Relaxed structures from a DFT study of Si at the (11-21)[1-100] symmetric tilt grain boundary in hcp Ru

They can include metastable forms and reference structures, such as a clean host or a free molecule. Learned potentials proposed many of the starting structures, and made any amorphous part.

A slab (Ru159Si, net moment 1.4 μB), relaxed in r2SCAN with the first 28 atoms held:
160
Lattice="9.3673 0 0 -4.6836 8.9433 0 0 0 37.85" pbc="T T F"
Ru 1.324 0.808 16.659
Ru 6.008 0.808 16.659
Ru -1.018 5.279 16.659
Ru 3.666 5.279 16.659
Ru -0.171 2.824 17.26
Ru 4.512 2.824 17.26
Ru -2.513 7.295 17.26
Ru 2.17 7.295 17.26
Ru 3.639 0.375 17.881
Ru 8.323 0.375 17.881
Ru 1.298 4.847 17.881
Ru 5.981 4.847 17.881
Ru 2.342 2.521 18.608
Ru 7.025 2.521 18.608
Ru 0 6.993 18.608
Ru 4.683 6.993 18.608
Ru 1.017 0.392 19.326
Ru 5.701 0.392 19.326
Ru -1.324 4.863 19.326
Ru 3.359 4.863 19.326
Ru 0.151 2.844 19.934
Ru 4.834 2.844 19.934
Ru -2.191 7.316 19.934
Ru 2.492 7.316 19.934
Ru 3.34 0.829 20.549
Ru 8.024 0.829 20.549
Ru 0.998 5.301 20.549
Ru 5.682 5.301 20.549
Ru 6.057 4.05 6.48
Ru -0.982 8.508 6.497
Ru 3.731 8.538 6.489
Si 1.296 4.013 6.692
Ru 6.823 1.6 7.04
Ru 2.116 1.663 7.032
Ru -0.161 6.076 7.036
Ru 4.513 6.131 7.063
Ru -0.988 3.647 7.636
Ru 3.757 3.692 7.604
Ru 1.372 8.135 7.606
Ru -3.282 8.153 7.616
Ru 4.49 1.211 8.212
Ru -2.512 5.693 8.213
Ru 2.179 5.714 8.24
Ru -0.186 1.2 8.256
Ru 6.017 3.259 8.894
Ru -0.985 7.72 8.912
Ru 3.695 7.746 8.93
Ru 1.338 3.236 8.987
Ru 2.14 0.82 9.532
Ru 6.814 0.823 9.54
Ru -0.199 5.289 9.547
Ru 4.49 5.299 9.539
Ru -0.981 2.842 10.195
Ru 3.704 2.852 10.185
Ru -3.315 7.311 10.195
Ru 1.365 7.32 10.203
Ru -0.199 0.408 10.849
Ru 4.482 0.396 10.833
Ru -2.541 4.876 10.838
Ru 2.147 4.887 10.841
Ru 1.366 2.432 11.508
Ru 6.045 2.434 11.502
Ru -0.978 6.899 11.494
Ru 3.707 6.913 11.501
Ru 6.83 0 12.132
Ru -0.194 4.467 12.129
Ru 4.488 4.467 12.125
Ru -2.533 8.939 12.135
Ru -0.985 2.031 12.771
Ru 3.704 2.032 12.763
Ru -3.323 6.501 12.765
Ru 1.362 6.502 12.768
Ru 2.148 4.064 13.417
Ru 6.829 4.063 13.412
Ru -0.197 8.534 13.408
Ru 4.49 8.534 13.413
Ru 1.365 1.623 14.061
Ru 6.047 1.62 14.064
Ru -0.977 6.091 14.064
Ru 3.706 6.092 14.065
Ru -0.199 3.651 14.714
Ru 4.485 3.651 14.714
Ru -2.542 8.123 14.713
Ru 2.143 8.123 14.717
Ru 3.701 1.199 15.353
Ru 8.385 1.199 15.354
Ru 1.359 5.67 15.353
Ru 6.043 5.668 15.355
Ru 2.176 3.227 15.993
Ru 6.862 3.226 15.996
Ru -0.165 7.699 15.994
Ru 4.519 7.698 15.997
Ru 2.49 3.248 21.212
Ru 7.174 3.248 21.212
Ru 0.148 7.72 21.212
Ru 4.832 7.72 21.213
Ru 5.645 1.222 21.85
Ru -1.38 5.693 21.85
Ru 3.304 5.693 21.85
Ru 0.961 1.222 21.85
Ru 0.177 3.672 22.487
Ru 4.861 3.672 22.487
Ru -2.165 8.143 22.487
Ru 2.519 8.143 22.487
Ru 3.298 1.64 23.141
Ru 7.982 1.64 23.141
Ru 0.957 6.112 23.141
Ru 5.64 6.112 23.141
Ru 2.517 4.081 23.789
Ru 7.201 4.081 23.788
Ru 0.175 8.552 23.789
Ru 4.859 8.552 23.789
Ru 0.957 2.053 24.435
Ru 5.641 2.053 24.435
Ru -1.385 6.524 24.435
Ru 3.299 6.524 24.435
Ru 2.515 0.02 25.076
Ru 7.198 0.02 25.076
Ru 0.173 4.492 25.076
Ru 4.856 4.492 25.076
Ru 3.3 2.456 25.716
Ru 7.983 2.456 25.716
Ru 0.958 6.927 25.716
Ru 5.642 6.927 25.716
Ru 0.176 0.423 26.352
Ru 4.86 0.423 26.352
Ru -2.165 4.895 26.352
Ru 2.518 4.895 26.352
Ru 0.956 2.869 27.008
Ru 5.639 2.869 27.009
Ru -1.386 7.34 27.008
Ru 3.298 7.34 27.008
Ru 2.519 0.831 27.65
Ru 7.203 0.83 27.65
Ru 0.178 5.302 27.65
Ru 4.861 5.302 27.65
Ru -1.39 3.28 28.303
Ru 3.294 3.28 28.303
Ru -3.732 7.751 28.303
Ru 0.952 7.751 28.303
Ru 0.162 1.251 28.927
Ru 4.846 1.251 28.927
Ru -2.179 5.722 28.927
Ru 2.504 5.722 28.927
Ru 0.976 3.681 29.626
Ru 5.66 3.681 29.626
Ru -1.366 8.153 29.626
Ru 3.318 8.153 29.626
Ru 2.541 1.669 30.233
Ru 7.225 1.669 30.233
Ru 0.2 6.141 30.233
Ru 4.883 6.141 30.233
Ru -1.375 4.093 30.792
Ru 3.309 4.093 30.792
Ru -3.717 8.565 30.792
Ru 0.967 8.565 30.792
Ru 0.183 2.039 31.358
Ru 4.867 2.039 31.358
Ru -2.159 6.51 31.358
Ru 2.525 6.51 31.358

A slab (Ru160Si, net moment 1.2 μB), relaxed in r2SCAN with the first 28 atoms held:
161
Lattice="9.3673 0 0 -4.6836 8.9433 0 0 0 37.85" pbc="T T F"
Ru 1.324 0.808 16.659
Ru 6.008 0.808 16.659
Ru -1.018 5.279 16.659
Ru 3.666 5.279 16.659
Ru -0.171 2.824 17.26
Ru 4.512 2.824 17.26
Ru -2.513 7.295 17.26
Ru 2.17 7.295 17.26
Ru 3.639 0.375 17.881
Ru 8.323 0.375 17.881
Ru 1.298 4.847 17.881
Ru 5.981 4.847 17.881
Ru 2.342 2.521 18.608
Ru 7.025 2.521 18.608
Ru 0 6.993 18.608
Ru 4.683 6.993 18.608
Ru 1.017 0.392 19.326
Ru 5.701 0.392 19.326
Ru -1.324 4.863 19.326
Ru 3.359 4.863 19.326
Ru 0.151 2.844 19.934
Ru 4.834 2.844 19.934
Ru -2.191 7.316 19.934
Ru 2.492 7.316 19.934
Ru 3.34 0.829 20.549
Ru 8.024 0.829 20.549
Ru 0.998 5.301 20.549
Ru 5.682 5.301 20.549
Si -0.132 1.976 6.022
Ru 1.339 4.018 6.435
Ru 5.993 4.042 6.484
Ru -0.954 8.531 6.493
Ru 3.753 8.565 6.451
Ru 2.136 1.597 7.027
Ru 6.833 1.631 7.015
Ru 4.482 6.137 7.049
Ru -0.182 6.11 7.057
Ru -0.995 3.697 7.611
Ru 3.698 3.667 7.588
Ru -3.287 8.114 7.635
Ru 1.394 8.154 7.595
Ru 4.52 1.211 8.241
Ru -2.533 5.695 8.223
Ru 2.172 5.71 8.227
Ru -0.169 1.193 8.317
Ru 1.361 3.27 8.905
Ru 6.035 3.259 8.905
Ru -0.987 7.737 8.921
Ru 3.695 7.728 8.922
Ru 2.144 0.818 9.545
Ru 6.831 0.824 9.536
Ru 4.481 5.284 9.536
Ru -0.199 5.3 9.556
Ru -0.976 2.846 10.204
Ru 3.702 2.835 10.195
Ru -3.317 7.314 10.198
Ru 1.371 7.314 10.191
Ru 4.488 0.404 10.844
Ru -2.54 4.884 10.836
Ru 2.143 4.878 10.83
Ru -0.197 0.401 10.869
Ru 1.362 2.438 11.495
Ru 6.049 2.436 11.491
Ru -0.978 6.908 11.502
Ru 3.703 6.902 11.501
Ru -0.195 4.47 12.131
Ru 4.489 4.466 12.125
Ru -2.532 8.941 12.135
Ru 2.149 8.939 12.13
Ru -0.985 2.033 12.772
Ru 3.705 2.031 12.766
Ru -3.323 6.5 12.768
Ru 1.362 6.503 12.765
Ru 2.147 4.062 13.409
Ru 6.828 4.062 13.41
Ru -0.195 8.535 13.416
Ru 4.489 8.534 13.414
Ru 1.363 1.622 14.066
Ru 6.047 1.62 14.064
Ru -0.979 6.091 14.066
Ru 3.707 6.091 14.062
Ru 4.485 3.65 14.714
Ru -0.199 3.651 14.715
Ru -2.541 8.123 14.716
Ru 2.143 8.122 14.716
Ru 3.7 1.199 15.355
Ru 8.385 1.198 15.355
Ru 1.36 5.67 15.352
Ru 6.043 5.67 15.354
Ru 2.178 3.227 15.994
Ru 6.861 3.226 15.996
Ru -0.164 7.698 15.996
Ru 4.519 7.697 15.998
Ru 2.49 3.248 21.213
Ru 7.174 3.248 21.212
Ru 0.148 7.72 21.213
Ru 4.832 7.719 21.212
Ru 0.961 1.222 21.85
Ru 5.645 1.222 21.85
Ru -1.38 5.693 21.85
Ru 3.304 5.693 21.85
Ru 0.177 3.672 22.487
Ru 4.861 3.672 22.487
Ru -2.165 8.143 22.487
Ru 2.519 8.143 22.487
Ru 3.298 1.64 23.141
Ru 7.982 1.64 23.141
Ru 0.957 6.112 23.141
Ru 5.64 6.112 23.141
Ru 2.517 4.081 23.789
Ru 7.201 4.081 23.789
Ru 0.176 8.552 23.789
Ru 4.859 8.553 23.789
Ru 0.957 2.053 24.435
Ru 5.641 2.053 24.435
Ru -1.385 6.524 24.435
Ru 3.299 6.524 24.435
Ru 2.515 0.02 25.076
Ru 7.198 0.02 25.076
Ru 0.173 4.492 25.076
Ru 4.857 4.492 25.076
Ru 3.3 2.456 25.716
Ru 7.984 2.456 25.716
Ru 0.958 6.927 25.716
Ru 5.642 6.927 25.716
Ru 0.177 0.423 26.352
Ru 4.86 0.423 26.352
Ru -2.165 4.895 26.352
Ru 2.518 4.895 26.352
Ru 0.956 2.869 27.009
Ru 5.64 2.869 27.009
Ru -1.386 7.34 27.009
Ru 3.298 7.34 27.009
Ru 2.52 0.831 27.65
Ru 7.203 0.831 27.65
Ru 0.178 5.302 27.65
Ru 4.861 5.302 27.65
Ru -1.39 3.28 28.303
Ru 3.294 3.28 28.303
Ru -3.732 7.751 28.303
Ru 0.952 7.751 28.303
Ru 0.163 1.25 28.927
Ru 4.846 1.25 28.927
Ru -2.179 5.722 28.927
Ru 2.505 5.722 28.927
Ru 0.976 3.681 29.625
Ru 5.66 3.681 29.625
Ru -1.366 8.153 29.625
Ru 3.318 8.153 29.625
Ru 2.541 1.669 30.234
Ru 7.225 1.669 30.234
Ru 0.2 6.141 30.233
Ru 4.883 6.141 30.234
Ru -1.375 4.093 30.792
Ru 3.309 4.093 30.792
Ru -3.717 8.565 30.792
Ru 0.967 8.565 30.792
Ru 0.183 2.039 31.358
Ru 4.867 2.039 31.358
Ru -2.158 6.51 31.358
Ru 2.525 6.51 31.358
